Relaxed crystal structures

Ca3Mn2O7 (I4/mmm), relaxed in r2SCAN:
{"group": "I4/mmm", "cell": {"a": 3.705, "c": 19.22}, "sites": [["Ca", "2a", 0, 0, 0], ["Ca", "4e", 0, 0, 0.1844], ["Mn", "4e", 0, 0, 0.4008], ["O", "2b", 0, 0, 0.5], ["O", "4e", 0, 0, 0.3029], ["O", "8g", 0, 0.5, 0.0979]]}
